Relaxed structures: PbSi3 on amorphous ZrO2

The learned potential PET-MAD made the oxide and the electrode by melting and quenching. DFT then relaxed the atoms toward forces of 0.1 eV/Å.

A periodic stack of oxide and electrode (O84Pb17Si50Zr42), relaxed in r2SCAN:
193
Lattice="10.5 0 0 0 10.5 0 0 0 29.1219" pbc="T T T"
Zr 1.308 5.965 0.287
Zr 9.732 9.29 0.514
O 8.353 7.664 0.637
Zr 10.335 2.302 0.704
Zr 7.082 1.018 0.892
O 0.781 4.165 0.98
O 0.55 0.34 1.12
O 3.712 0.316 1.091
O 5.534 2.653 1.082
O 0.502 7.719 1.24
O 5.295 8.111 1.212
O 8.275 2.774 1.284
Zr 6.994 4.375 1.683
O 5.122 5.518 1.689
O 8.046 9.848 1.673
O 2.897 2.634 1.9
O 2.406 5.953 2.106
Zr 7.194 8.023 2.218
Zr 2.143 0.051 2.381
O 2.852 8.644 2.352
O 7.869 5.986 2.58
Zr 4.136 7.042 2.694
O 0.185 2.445 2.804
O 6.256 0.883 2.866
Zr 1.623 4.019 3.011
Zr 4.675 2.373 3.126
O 0.269 5.636 3.349
Zr 1.211 7.515 3.288
O 6.224 3.774 3.528
O 0.71 9.541 3.579
O 5.743 7.583 3.783
O 3.16 0.905 3.908
O 3.485 3.946 3.992
O 8.274 8.199 3.957
O 8.915 0.61 4.077
Zr 9.025 6.128 4.298
O 2.909 7.051 4.435
O 8.818 4.134 4.562
Zr 9.826 2.402 4.72
Zr 6.947 0.656 4.84
O 1.141 3.391 4.975
O 10.461 7.532 5.032
O 5.257 1.912 5.099
Zr 9.761 9.518 5.131
O 5.447 9.819 5.441
Zr 6.728 3.98 5.528
O 7.379 6.049 5.607
Zr 6.541 7.978 5.631
Zr 3.707 0.371 5.769
O 7.798 2.227 5.802
Zr 3.1 3.785 6
O 7.899 9.555 6.031
O 10.379 0.889 6.207
O 2.573 9.303 6.173
O 5.002 4.318 6.359
Zr 3.03 7.328 6.456
O 4.957 7.35 6.639
O 3.003 1.926 6.819
O 2.377 5.454 6.775
Si 10.279 1.428 7.808
Pb 10.307 4.448 7.892
Pb 0.067 8.654 8.261
Pb 6.066 1.699 8.652
Si 7.456 4.578 8.694
Si 8.524 6.842 8.829
Si 8.561 0.481 9.112
Pb 2.144 0.965 9.139
Pb 4.382 9.119 9.124
Pb 5.073 6.002 9.353
Si 7.254 8.88 9.385
Si 1.932 7.245 9.71
Pb 3.788 3.324 10.194
Si 1.06 5.124 10.312
Si 8.275 4.227 10.932
Si 9.58 6.298 10.862
Si 8.708 1.875 11.036
Si 2.792 8.617 11.414
Si 6.262 1.839 11.507
Si 0.532 1.619 11.737
Si 7.209 8.538 11.779
Si 5.74 6.402 12.085
Si 1.292 3.917 12.441
Si 9.574 8.211 12.36
Si 6.443 4.122 12.478
Si 1.013 9.811 12.467
Si 6.008 10.343 12.907
Si 3.849 7.361 13.165
Pb 3.578 2.453 13.299
Si 9.255 1.641 13.482
Si 8.216 3.691 13.922
Si 10.202 4.823 14.026
Si 10.143 7.119 14.355
Si 4.522 9.292 14.435
Si 7.569 0.475 14.502
Si 2.002 7.135 14.641
Si 2.187 9.538 14.579
Pb 6.89 6.709 14.992
Pb 1.01 1.86 15.148
Pb 4.006 4.243 15.8
Si 6.934 2.249 16.068
Si 10.361 4.466 16.376
Si 8.008 9.675 16.369
Si 7.849 4.5 16.524
Si 9.889 8.207 16.512
Si 1.858 5.811 16.606
Si 5.417 9.468 16.818
Si 1.401 9.584 16.796
Si 5.098 1.289 17.187
Si 8.364 1.149 17.608
Si 10.242 2.507 17.727
Pb 5.193 6.515 17.787
Si 3.164 2.386 17.926
Si 1.351 0.933 18.24
Si 3.278 8.852 18.242
Si 2.385 6.671 18.722
Si 7.555 4.48 18.937
Pb 10.107 7.344 19.081
Si 6.06 9.837 19.277
Si 4.845 1.637 19.543
Si 8.028 0.619 19.885
Pb 10.16 4.216 19.895
Pb 7.144 7.048 20.001
Pb 3.051 4.252 20.061
Si 6.889 2.671 20.299
Si 3.889 10.022 20.304
Pb 0.085 10.102 20.394
O 6.861 3.253 21.882
O 4.955 5.49 22.432
O 5.796 0.401 22.627
O 8.734 5.444 22.684
O 1.371 7.299 22.745
O 3.716 2.232 22.781
O 2.183 4.866 22.979
Zr 6.885 6.412 22.965
O 8.494 1.394 23.08
Zr 0.242 5.633 23.098
O 7.301 8.322 23.145
Zr 5.206 3.524 23.183
O 0.098 3.463 23.26
Zr 8.549 3.281 23.436
Zr 3.423 6.594 23.445
Zr 1.13 9.29 23.357
Zr 4.027 0.195 23.507
O 1.769 0.694 23.457
O 3.283 8.795 23.525
Zr 7.402 10.305 23.61
O 9.662 9.375 23.817
Zr 2.05 2.897 23.868
O 6.83 4.61 24.218
O 5.338 7.016 24.327
O 3.853 4.053 24.632
O 6.008 2.363 24.855
O 10.445 5.859 24.997
O 5.665 10.013 25.044
O 3.451 1.063 25.366
O 2.971 6.48 25.371
O 1.127 8.8 25.443
O 8.916 3.154 25.458
O 8.048 0.148 25.699
O 1.564 3.389 25.838
Zr 9.553 9.219 25.823
Zr 5.855 8.097 25.866
O 7.918 7.897 26.017
Zr 6.51 4.05 26.213
O 0.032 0.517 26.454
Zr 5.42 1.132 26.475
Zr 3.205 4.594 26.492
Zr 10.184 4.693 26.635
O 8.122 5.225 26.649
O 4.109 8.743 26.73
O 5.154 5.52 26.754
Zr 2.303 7.819 26.804
Zr 2.008 0.766 26.913
Zr 8.874 1.67 26.885
O 4.561 3.028 27.074
O 6.971 2.308 27.345
O 1.596 5.809 27.308
O 3.921 0.788 27.828
O 9.736 8.524 27.781
O 9.91 3.085 27.925
Zr 8.17 6.872 27.91
O 6.131 7.61 27.893
O 2.065 9.557 27.985
O 9.931 5.85 28.345
O 1.766 2.037 28.457
O 6.077 10.473 28.558
O 3.419 4.586 28.704
O 3.23 7.308 28.747
O 8.93 0.759 28.837
Zr 5.009 6.1 28.83
Zr 4.238 9.39 28.876
O 6.926 5.293 28.982
Zr 3.671 2.488 29.107

A periodic stack of oxide and electrode (O84Pb17Si50Zr42), relaxed in r2SCAN:
193
Lattice="10.5 0 0 0 10.5 0 0 0 28.3231" pbc="T T T"
Zr 2.211 3.359 0.238
O 5.975 9.903 0.332
Zr 7.245 1.153 0.428
O 3.093 1.481 0.499
Zr 6.869 5.887 0.473
Zr 9.466 3.466 0.653
O 0.727 4.776 0.925
O 2.884 6.583 1.283
O 0.154 7.379 1.374
Zr 9.109 8.936 1.367
O 0.346 2.306 1.542
O 8.695 5.264 1.537
O 7.855 2.853 1.711
Zr 2.065 8.616 1.665
O 5.801 1.393 2.014
O 0.422 9.828 2.006
O 3.353 3.536 2.061
O 5.93 5.147 2.116
O 8.463 0.33 2.151
O 3.591 9.948 2.192
O 7.89 7.821 2.438
Zr 3.844 1.565 2.494
Zr 3.816 5.425 2.766
Zr 0.171 5.826 2.784
Zr 10.445 1.036 3.044
Zr 7.521 4.344 3.198
O 1.956 1.377 3.457
O 2.366 8.153 3.582
O 6.089 9.67 3.554
O 4.734 7.007 3.668
Zr 7.095 0.954 3.775
O 1.907 5.395 3.767
O 9.434 4.751 3.965
O 6.375 2.998 4.086
O 8.957 2.024 4.184
Zr 4.25 9.076 4.164
O 10.323 7.232 4.276
Zr 7.288 8.15 4.325
O 4.278 1.054 4.48
O 8.425 9.823 4.526
O 4.197 4.5 4.678
O 7.175 5.936 4.666
O 0.333 0.335 5.087
Zr 2.304 1.076 5.439
Zr 1.603 7.526 5.421
O 0.966 2.945 5.471
O 5.598 8.197 5.594
Zr 5.2 6.145 5.66
O 2.935 9.559 5.68
O 6.652 1.215 5.837
Zr 5.317 2.735 5.834
Zr 2.31 4.449 5.829
Zr 9.221 5.845 5.783
Zr 9.654 2.307 6.102
O 3.225 6.483 6.086
O 8.436 7.754 6.126
O 0.692 5.727 6.206
Zr 9.598 9.521 6.163
O 3.322 2.659 6.339
O 8.848 4.023 6.603
O 5.788 4.48 6.751
O 0.673 8.522 6.817
O 9.052 0.638 7.13
Pb 6.823 0.199 8.061
Si 1.137 1.236 8.347
Pb 3.207 9.677 8.306
Pb 5.913 7.727 8.46
Si 2.583 4.766 8.765
Si 4.881 1.805 8.949
Pb 5.528 4.562 9.122
Pb 8.889 6.399 9.112
Si 2.757 2.487 9.506
Pb 10.422 3.731 9.493
Si 0.127 10.417 10.035
Si 2.331 6.504 10.393
Si 0.209 8.024 10.593
Si 4.365 7.701 10.73
Pb 8.3 1.435 10.778
Si 5.515 0.893 11.067
Pb 7.666 8.459 11.171
Pb 7.902 4.732 11.729
Si 3.849 9.793 11.656
Si 1.579 0.147 11.876
Si 2.608 2.351 11.852
Si 0.824 3.864 12.328
Si 5.855 6.647 12.358
Si 2.465 5.459 12.538
Si 4.816 2.35 12.784
Si 0.394 8.814 12.937
Si 4.692 4.708 13.021
Si 0.939 1.916 13.629
Si 3.669 8.933 13.828
Pb 8.677 1.823 13.869
Si 1.946 7.273 13.924
Pb 8.751 6.932 14.308
Si 5.705 7.936 14.357
Si 9.312 9.724 14.643
Si 5.329 1.168 14.838
Si 6.96 9.815 15.213
Si 5.186 4.748 15.307
Si 2.172 1.87 15.637
Pb 9.938 4.28 15.636
Si 3.45 10.405 15.663
Si 4.682 6.811 16.139
Si 4.242 2.845 16.176
Si 2.335 6.838 16.217
Si 7.151 4.508 16.607
Si 10.33 9.904 16.78
Si 8.268 6.562 17.023
Si 1.928 8.96 16.973
Pb 8.093 1.911 17.174
Si 0.872 1.355 17.564
Si 6.61 9.578 17.616
Si 4.573 0.136 17.81
Si 6.191 7.356 17.806
Si 10.274 3.359 18.185
Si 2.556 5.591 18.245
Si 3.932 3.637 18.324
Pb 10.141 7.876 18.733
Si 6.033 4.511 18.78
Si 3.051 9.322 18.961
Si 8.206 9.723 19.525
Si 1.753 0.676 19.673
Si 3.549 7.14 19.69
Si 1.342 4.287 19.772
Pb 8.503 5.085 19.783
Pb 5.885 1.702 19.856
Si 5.853 6.641 19.988
Si 2.976 2.605 20.272
Pb 9.586 1.477 20.42
O 7.854 9.054 21.089
O 0.882 5.11 21.208
O 4.383 9.926 21.397
O 1.269 8.425 22.026
O 5.748 3.345 22.097
Zr 2.39 6.598 22.071
Zr 9.733 8.589 22.124
O 8.802 3.586 22.164
Zr 6.091 9.372 22.229
O 9.686 0.063 22.444
O 9.105 6.598 22.702
Zr 2.861 9.813 22.739
Zr 3.993 3.11 22.939
Zr 10.158 4.811 22.934
O 3.182 4.961 23.04
O 3.605 7.764 23.081
O 2.838 1.377 23.248
O 6.95 0.41 23.264
O 6.443 7.781 23.406
Zr 7.214 3.402 23.486
O 1.098 6.349 23.902
O 4.678 9.799 23.943
O 9.512 8.739 24.16
Zr 8.866 0.249 24.282
O 0.742 3.692 24.364
O 5.483 2.499 24.521
O 8.833 4.608 24.532
O 1.689 9.874 24.495
O 6.401 4.91 24.57
Zr 7.998 6.557 24.557
Zr 4.837 7.814 24.841
O 8.088 2.144 24.86
O 3.269 3.311 25.065
Zr 2.252 5.069 25.061
Zr 5.745 0.585 25.222
O 10.41 1.179 25.226
Zr 1.973 1.487 25.169
Zr 0.863 8.139 25.345
O 4.245 5.8 25.711
O 2.891 7.757 25.727
O 7.455 10.03 25.669
O 9.574 6.83 25.788
Zr 9.667 3.068 25.87
O 6.659 7.268 25.851
O 3.517 0.766 26.143
Zr 5.216 3.977 26.14
O 5.101 9.262 26.35
O 1.564 5.866 26.818
O 1.181 2.772 26.881
O 5.823 1.528 27.147
O 9.508 4.602 27.229
O 0.485 8.357 27.236
Zr 6.961 8.757 27.255
O 6.59 4.474 27.48
O 8.751 2.16 27.598
Zr 3.467 6.752 27.584
O 3.699 4.397 27.692
Zr 10.258 6.45 27.74
Zr 4.153 10.449 27.938
O 8.416 9.968 28.11
O 5.415 7.107 28.166
O 8.287 7.358 28.192
O 3.046 8.763 28.19

A periodic stack of oxide and electrode (O84Pb17Si50Zr42), relaxed in r2SCAN:
193
Lattice="10.5 0 0 0 10.5 0 0 0 29.049" pbc="T T T"
Zr 3.815 4.374 0.16
O 5.604 5.519 0.155
Zr 7.478 2.36 0.334
O 9.335 3.609 0.259
O 1.619 8.501 0.41
O 0.743 1.064 0.746
O 9.576 9.08 0.837
O 8.583 0.808 1.016
O 6.092 0.521 1.104
O 2.813 5.928 1.071
O 3.307 0.061 1.177
O 7.94 6.127 1.268
O 0.109 6.128 1.639
Zr 5.905 6.939 1.589
O 1.153 3.602 1.659
O 4.501 8.375 1.73
O 7.202 8.606 1.887
Zr 2.416 1.872 2.04
O 7.341 3.352 2.122
O 3.845 3.76 2.226
Zr 2.451 8.829 2.249
Zr 9.572 4.176 2.284
Zr 9.949 0.247 2.425
Zr 9.08 7.486 2.453
Zr 2.169 5.08 2.941
Zr 5.369 10.035 2.87
O 1.55 0.228 2.978
O 4.167 1.347 3.139
O 0.179 8.73 3.125
O 9.87 2.274 3.184
Zr 5.652 2.795 3.16
O 8.704 5.585 3.443
O 5.841 6.343 3.413
O 2.324 7.102 3.428
O 6.542 1.085 3.822
O 3.659 9.475 3.875
O 0.396 4.631 4.031
O 2.135 2.547 4.156
O 8.991 10.357 4.191
O 6.279 9.119 4.419
O 8.717 7.715 4.599
Zr 2.628 0.463 4.9
O 5.507 3.62 4.893
O 2.934 5.116 4.89
Zr 0.219 2.673 5.067
Zr 6.291 7.221 5.191
Zr 9.41 5.755 5.294
Zr 10.363 9.064 5.279
Zr 7.396 0.049 5.461
O 0.62 0.752 5.481
Zr 2.597 7.155 5.452
O 1.904 9.099 5.655
O 9.098 3.757 5.806
O 0.453 7.006 5.818
O 4.496 7.161 5.94
Zr 3.611 3.487 6.02
O 7.427 5.712 6.03
O 3.729 1.498 6.148
O 7.226 1.757 6.42
Zr 6.931 3.709 6.549
O 1.504 3.438 6.719
O 9.147 9.72 6.806
O 4.989 3.905 7.34
Si 6.393 8.914 7.598
Si 0.875 3.311 8.268
Si 8.518 9.267 8.32
Si 9.292 2.292 8.637
Pb 4.014 9.344 8.802
Pb 2.66 6.541 8.895
Pb 6.054 6.479 8.902
Pb 5.018 1.749 9.119
Si 7.946 4.089 9.162
Si 10.089 5.148 9.267
Si 9.629 7.464 9.449
Si 2.242 1.925 9.696
Si 9.135 0.458 10.02
Si 0.92 0.114 10.615
Si 1.018 8.19 10.627
Si 6.845 3.603 11.197
Si 2.462 3.426 11.449
Si 0.603 4.934 11.426
Pb 7.573 7.648 11.446
Pb 4.306 7.212 11.601
Si 4.646 4.302 11.692
Pb 5.423 10.352 11.653
Si 8.174 1.684 11.915
Si 9.628 3.584 12.663
Si 0.687 7.022 12.697
Si 7.862 5.123 12.937
Pb 0.891 10.471 13.349
Si 2.586 2.514 13.662
Si 3.674 0.138 13.948
Si 4.844 3.386 13.863
Si 7.788 0.608 14.069
Si 9.165 6.919 14.099
Pb 2.676 5.813 14.295
Si 0.425 3.131 14.528
Si 5.588 1.323 14.675
Si 6.397 4.917 14.774
Pb 5.39 7.516 14.846
Si 7.945 8.854 14.85
Si 9.175 1.926 15.562
Si 0.924 4.739 16.202
Si 3.18 9.901 16.161
Si 7.957 3.936 16.305
Si 9.383 5.883 16.35
Pb 0.618 8.848 16.462
Si 5.208 2.044 16.892
Si 7.394 8.946 17.165
Si 5.59 4.324 17.295
Si 2.985 1.458 17.38
Si 10.186 1.039 17.524
Si 4.966 8.956 17.498
Si 1.217 2.977 17.717
Pb 3.683 6.372 17.655
Si 8.214 6.947 18.28
Si 8.195 0.262 18.521
Si 7.59 4.653 18.681
Si 6.188 1.361 18.934
Si 0.844 9.941 19.099
Si 2.768 0.694 19.601
Pb 0.695 6.556 19.65
Si 4.891 10.073 19.749
Si 5.786 3.548 19.838
Pb 9.963 3.576 19.95
Pb 2.84 3.556 20.1
Si 9.351 9.889 20.378
Pb 5.675 7.332 20.498
Si 8.667 7.605 20.561
Pb 7.953 1.728 21.514
O 1.508 6.491 21.924
O 4.049 4.711 22.468
O 4.134 8.005 22.514
O 2.037 10.254 22.46
O 4.694 1.516 22.637
O 10.189 2.125 22.654
Zr 4.036 10.103 22.672
Zr 0.183 0.121 22.968
O 7.037 3.789 22.96
O 9.902 8.695 22.963
Zr 3.171 6.387 23.069
Zr 0.12 6.802 23.335
Zr 5.077 3.305 23.373
O 9.655 4.92 23.358
O 6.025 9.671 23.7
Zr 7.834 8.714 23.781
O 6.72 6.702 23.875
Zr 0.226 3.261 24.214
Zr 7.869 4.893 24.326
O 1.491 4.975 24.352
O 1.725 7.689 24.381
O 0.953 1.201 24.595
O 8.892 10.4 24.559
O 9.139 7.169 24.808
O 3.579 10.285 24.779
O 3.693 2.951 24.966
O 3.939 5.961 24.952
O 6.025 4.301 25.201
O 9.023 3.114 25.27
O 6.598 1.47 25.378
Zr 5.727 6.712 25.588
O 7.099 8.61 25.732
Zr 2.579 1.405 25.759
Zr 5.505 10.094 25.754
Zr 8.6 1.173 26.104
Zr 2.589 4.823 26.122
O 4.474 8.266 26.069
Zr 2.412 8.434 26.091
O 1.406 3.07 26.324
O 7.484 5.997 26.413
Zr 5.725 2.92 26.684
Zr 8.905 7.745 26.748
O 4.435 1.223 26.812
O 2.463 6.696 27.105
O 0.46 8.253 27.123
O 2.095 10.297 27.11
O 4.243 4.304 27.198
O 10.239 1.411 27.438
O 8.932 9.755 27.383
O 7.323 3.674 27.703
O 7.313 1.109 27.75
O 9.719 6.153 27.922
O 5.62 9.714 27.941
O 1.725 4.656 28.201
O 7.501 7.696 28.312
Zr 0.314 10 28.336
Zr 7.82 5.509 28.441
Zr 0.722 2.851 28.557
Zr 4.526 0.698 28.821
Zr 1.095 6.607 28.806
O 2.815 2.405 29.004
O 5.362 2.653 28.976
Zr 7.497 9.674 29.04

A periodic stack of oxide and electrode (O84Pb17Si50Zr42), relaxed in r2SCAN:
193
Lattice="10.5 0 0 0 10.5 0 0 0 29.017" pbc="T T T"
O 6.036 3.375 0.042
Zr 7.21 8.221 0
Zr 3.582 9.05 0.027
Zr 7.652 4.84 0.11
O 8.053 10.08 0.14
O 8.573 2.646 0.175
Zr 6.73 1.351 0.275
Zr 4.181 5.452 0.351
O 2.177 5.598 0.565
O 10.376 0.878 0.955
O 8.273 6.815 1.136
O 0.527 3.357 1.2
O 3.891 7.405 1.244
O 10.418 8.671 1.323
O 2.602 9.988 1.455
O 5.206 0.98 1.738
O 3.49 3.731 1.698
O 0.235 6.13 1.933
O 6.152 8.618 1.881
O 8.02 4.188 2.078
O 5.544 5.593 2.053
O 7.621 1.321 2.225
Zr 9.296 2.489 2.184
Zr 1.589 4.619 2.321
Zr 0.898 10.254 2.415
Zr 3.966 2.098 2.877
Zr 9.44 7.435 2.886
Zr 4.916 7.303 2.959
Zr 6.609 10.257 3.115
O 8.415 9.242 3.281
O 2.205 1.231 3.426
Zr 6.746 4.719 3.512
O 10.105 1.083 3.554
O 10.35 3.701 3.632
O 2.982 6.45 3.649
O 5.256 3.323 4.031
O 7.931 6.356 3.986
O 0.452 8.888 3.963
O 2.507 3.708 4.194
O 5.063 0.768 4.395
O 5.723 8.678 4.371
O 0.012 6.382 4.604
O 5.449 6.015 4.731
Zr 0.893 2.264 4.824
O 7.769 3.536 4.859
O 7.524 0.605 4.976
Zr 1.796 7.361 5.008
Zr 9.323 10.113 5.056
Zr 3.803 4.833 5.293
Zr 9.447 4.806 5.396
O 2.934 8.932 5.511
Zr 6.334 2.144 5.61
Zr 7.076 7.299 5.859
O 8.607 8.504 5.944
Zr 4.689 9.689 5.875
O 0.166 0.749 6.011
O 0.232 3.626 6.206
O 2.58 6.006 6.241
O 4.936 3.676 6.617
O 8.115 5.762 6.633
O 5.729 8.373 6.919
O 5.243 0.85 7.029
Pb 1.735 1.467 7.853
Si 8.109 2.417 8.085
Si 4.909 3.701 8.367
Pb 10.255 7.612 8.624
Si 5.028 1.342 8.658
Pb 7.59 4.955 8.95
Pb 4.964 6.758 8.945
Si 10.083 2.169 9.426
Pb 2.441 4.506 9.366
Si 8.197 9.401 9.542
Si 7.106 1.015 9.647
Si 1.666 9.448 9.724
Si 3.574 0.293 10.216
Si 10.136 10.475 10.583
Si 6.583 8.166 10.786
Si 10.037 3.926 11.068
Si 3.051 2.388 11.194
Si 10.002 6.372 11.197
Si 2.752 8.227 11.542
Si 3.345 5.978 11.553
Si 4.779 9.336 11.715
Si 6.933 1.687 11.979
Si 8.054 7.155 12.3
Si 4.981 2.86 12.42
Si 1.224 3.095 12.502
Si 8.477 3.293 12.728
Si 5.157 5.159 12.93
Si 10.22 10.316 12.911
Si 2.057 5.074 13.334
Si 0.334 6.623 13.447
Si 1.381 8.691 13.403
Si 7.394 5.284 13.526
Si 8.484 9.02 13.74
Si 10.154 2.006 13.849
Si 6.969 0.274 13.888
Si 4.886 9.841 13.993
Pb 2.834 1.111 14.485
Si 4.878 3.037 14.808
Si 3.763 5.013 14.89
Si 9.962 6.379 15.682
Si 1.954 8.846 15.688
Si 4.241 8.632 15.909
Si 7.683 1.16 15.98
Si 9.008 8.584 16.026
Si 9.967 1.679 16.171
Pb 7.29 5.856 16.301
Si 6.574 3.128 16.396
Si 3.848 6.373 16.764
Si 0.266 10.042 16.78
Pb 1.206 3.787 16.938
Si 1.491 6.831 16.89
Pb 4.059 1.869 17.42
Si 7.407 9.809 17.453
Si 5.073 9.775 17.755
Si 4.52 5.603 19.003
Pb 9.449 2.603 19.181
Pb 6.454 3.523 19.204
Pb 8.737 5.839 19.315
Pb 1.05 6.866 19.564
Pb 0.439 9.994 19.556
Si 8.053 10.284 19.688
Pb 2.096 2.458 19.832
Pb 3.43 9.037 19.85
Pb 5.264 0.943 20.3
Si 5.498 7.208 20.393
Si 2.798 5.067 20.534
Si 7.657 8.082 20.504
O 5.371 6.55 21.954
O 0.423 9.375 22.399
O 0.672 2.371 22.487
O 7.715 5.064 22.492
O 7.166 1.515 22.61
O 3.001 0.602 22.788
O 0.229 5.975 22.799
Zr 7.633 10.04 22.865
O 2.92 7.567 22.98
O 5.845 9.183 23.009
O 4.91 3.658 23.078
Zr 6.944 3.34 23.241
Zr 3.885 5.745 23.223
Zr 7.181 6.772 23.194
Zr 0.837 0.592 23.385
Zr 0.301 4.112 23.419
Zr 0.831 7.795 23.428
Zr 3.914 9.415 23.61
O 8.549 8.325 23.703
Zr 3.536 2.315 23.806
O 2.437 4.217 23.855
O 9.382 0.547 23.98
O 8.902 3.497 24.281
O 5.64 6.043 24.471
O 2.022 9.316 24.636
O 1.748 1.692 24.92
O 4.359 0.638 24.97
O 6.623 2.686 25.148
O 7.171 10.175 25.091
O 3.205 6.335 25.312
O 8.18 6.369 25.255
O 0.432 4.629 25.393
O 0.195 7.848 25.404
O 4.588 8.513 25.446
Zr 8.37 1.389 25.569
O 3.802 3.073 25.728
Zr 8.691 8.448 25.782
Zr 2.331 4.655 26.131
Zr 8.981 4.722 26.079
Zr 2.239 8.03 26.345
Zr 5.293 6.735 26.442
Zr 5.502 10.165 26.486
O 9.291 10.239 26.633
Zr 2.678 1.343 26.719
O 9.466 2.664 26.701
O 6.773 8.253 26.849
Zr 5.578 3.121 26.903
O 7.201 4.482 27.067
O 3.226 9.862 27.139
O 6.925 1.274 27.214
O 1.431 6.193 27.206
O 4.355 4.875 27.353
O 1.862 3.171 27.54
O 0.955 0.771 27.713
O 4.527 1.506 27.658
O 3.823 7.379 27.722
O 9.214 7.928 27.917
O 9.546 5.102 28.169
O 1.349 8.505 28.229
Zr 0.108 2.511 28.369
Zr 10.087 9.815 28.495
O 6.157 6.35 28.568
O 5.488 9.666 28.564
Zr 0.36 6.687 28.887

A periodic stack of oxide and electrode (O84Pb17Si50Zr42), relaxed in r2SCAN:
193
Lattice="10.5 0 0 0 10.5 0 0 0 27.9203" pbc="T T T"
Zr 1.512 8.294 0.116
Zr 1.576 2.812 0.154
Zr 9.182 0.474 0.273
O 10.478 9.468 0.278
Zr 7.038 3.183 0.606
Zr 9.268 5.905 0.585
O 2.764 4.331 0.707
O 5.446 10.14 0.885
O 2.985 1.513 1.004
O 0.477 6.814 1.106
O 3.144 6.787 1.087
O 0.258 4.184 1.213
O 2.656 9.378 1.346
O 0.325 1.569 1.365
O 5.737 7.472 1.373
O 8.148 4.577 1.707
O 5.401 4.694 1.658
O 8.086 9.699 1.677
O 5.687 2.137 1.771
O 8.186 1.752 1.856
Zr 1.751 5.475 2.127
O 8.514 7.065 2.089
Zr 6.571 0.336 2.488
Zr 1.913 0.589 2.498
Zr 4.002 8.195 2.463
Zr 6.766 6.139 2.686
Zr 9.767 2.915 2.823
Zr 4.887 3.362 3.227
O 0.312 9.572 3.227
Zr 8.973 8.609 3.335
O 3.036 4.458 3.367
O 2.395 7.115 3.501
O 3.388 1.86 3.583
O 5.355 9.426 3.571
O 0.056 4.622 3.696
O 5.005 6.744 3.713
O 0.875 1.959 3.845
O 2.869 9.83 3.822
O 6.585 4.419 3.973
O 5.83 1.566 4.245
O 7.388 7.378 4.29
O 7.822 10.042 4.27
O 8.825 2.119 4.551
O 10.213 7.396 4.614
Zr 1.408 8.617 4.801
Zr 4.139 0.471 5.017
Zr 2.326 3.214 5.087
Zr 3.598 6.078 5.086
O 4.402 4.069 5.318
Zr 5.888 8.246 5.353
O 1.861 5.292 5.566
Zr 10.274 5.507 5.585
O 3.721 8.127 5.586
Zr 7.34 0.959 5.687
Zr 10.386 1.385 5.795
O 0.99 10.231 5.822
Zr 6.54 4.521 5.989
O 3.104 1.678 6.141
O 8.428 4.938 6.102
O 5.731 10.173 6.146
O 0.609 3.165 6.188
O 5.476 6.305 6.369
O 6.425 2.608 6.771
O 8.853 0.76 6.875
Pb 0.532 8.017 7.801
Si 4.693 6.367 8.042
Si 8.009 7.891 8.174
Si 0.646 5.24 8.266
Si 5.993 2.631 8.433
Si 2.923 4.847 8.44
Pb 1.56 0.76 8.971
Pb 4.252 8.924 9.05
Si 3.711 2.749 9.228
Si 6.052 4.879 9.291
Si 7.446 1.208 9.616
Si 7.986 6.027 9.769
Si 2.096 6.652 9.781
Si 7.151 9.351 9.84
Si 9.636 2.063 9.953
Si 9.728 4.442 9.969
Pb 10.051 8.776 10.604
Si 5.012 3.658 11.071
Si 6.543 2.001 11.603
Pb 4.635 6.985 11.647
Si 1.518 0.089 11.746
Pb 2.11 3.01 11.852
Si 10.16 5.254 12.134
Si 8.08 6.575 12.117
Pb 4.448 0.195 12.168
Si 9.993 1.305 12.201
Si 1.697 6.458 12.214
Si 7.424 8.876 12.27
Si 7.782 3.115 13.232
Si 1.558 8.658 13.233
Si 4.82 4.28 13.385
Si 10.087 3.312 13.547
Si 8.639 10.455 13.62
Si 6.91 5.226 13.745
Si 5.547 8.53 13.731
Si 2.799 5.179 14.143
Si 5.344 2.319 14.677
Si 10.195 8.995 14.665
Pb 1.711 1.389 14.953
Si 7.581 1.534 15.128
Pb 10.3 6.345 15.304
Pb 3.07 7.465 15.509
Pb 4.339 10.363 15.567
Si 9.215 3.285 15.805
Si 2.513 3.793 16.012
Si 7.718 5.219 15.979
Pb 7.144 8.205 16.01
Si 0.279 10.175 16.625
Si 4.615 3.154 16.762
Si 0.597 3.666 17.32
Si 5.874 5.024 17.481
Si 7.201 1.031 17.579
Si 8.851 9.759 17.875
Pb 1.001 6.764 18.113
Pb 4.795 7.508 18.106
Si 4.858 1.222 18.171
Si 1.209 9.469 18.659
Pb 8.487 6.647 18.812
Si 8.176 2.724 18.977
Pb 3.181 4.81 19.001
Si 1.389 2.473 19.168
Si 2.8 0.587 19.379
Si 6.703 4.519 19.639
Pb 6.937 9.312 19.847
Si 6.038 2.245 19.942
Si 9.884 1.624 20.152
Si 9.856 9.806 20.175
O 2.744 0.586 21.113
O 2.423 7.518 21.341
O 9.701 6.774 21.37
O 6.058 1.497 21.455
O 9.901 2.264 21.782
Zr 1.543 2.411 21.944
O 1.268 4.447 21.87
O 4.242 5.004 21.869
O 6.405 7.017 22.049
O 8.047 4.155 22.236
Zr 2.865 9.21 22.208
O 4.873 9.691 22.17
Zr 7.807 2.177 22.44
Zr 6.116 5.109 22.399
Zr 9.814 5.146 22.449
Zr 2.658 5.936 22.54
Zr 9.887 8.245 22.747
O 0.982 9.611 22.924
O 3.268 2.531 22.99
O 8.112 9.21 22.976
Zr 4.803 1.073 23.243
Zr 6.2 8.547 23.223
O 6.104 2.934 23.446
O 0.82 6.7 23.527
O 3.802 7.637 23.645
O 8.784 6.51 23.871
O 6.358 0.131 24.097
O 1.056 1.875 24.094
O 3.165 10.221 24.103
O 8.614 1.512 24.156
O 10.277 4.248 24.199
O 2.522 4.922 24.38
O 6.036 5.446 24.471
O 9.948 9.085 24.812
Zr 1.07 10.455 24.888
Zr 2.704 2.962 24.984
Zr 8.219 10.12 25.012
O 4.494 1.886 25.173
O 6.872 8.203 25.21
O 7.921 3.92 25.331
Zr 0.845 5.692 25.307
Zr 9.588 2.82 25.53
Zr 5.891 3.523 25.468
Zr 7.725 6.143 25.529
Zr 3.58 8.263 25.548
O 10.04 0.795 26.168
O 1.022 3.67 26.288
O 4.05 4.129 26.333
O 2.03 9.371 26.321
O 2.099 6.918 26.406
O 4.772 9.703 26.421
O 2.429 1.563 26.538
O 9.665 5.685 26.51
O 4.846 7.178 26.762
O 7.702 10.111 26.977
O 6.035 2.095 27.082
O 6.428 4.773 27.202
Zr 4.369 0.949 27.32
O 7.809 7.102 27.433
O 8.795 2.585 27.477
Zr 6.327 8.577 27.54
Zr 4.438 5.458 27.842
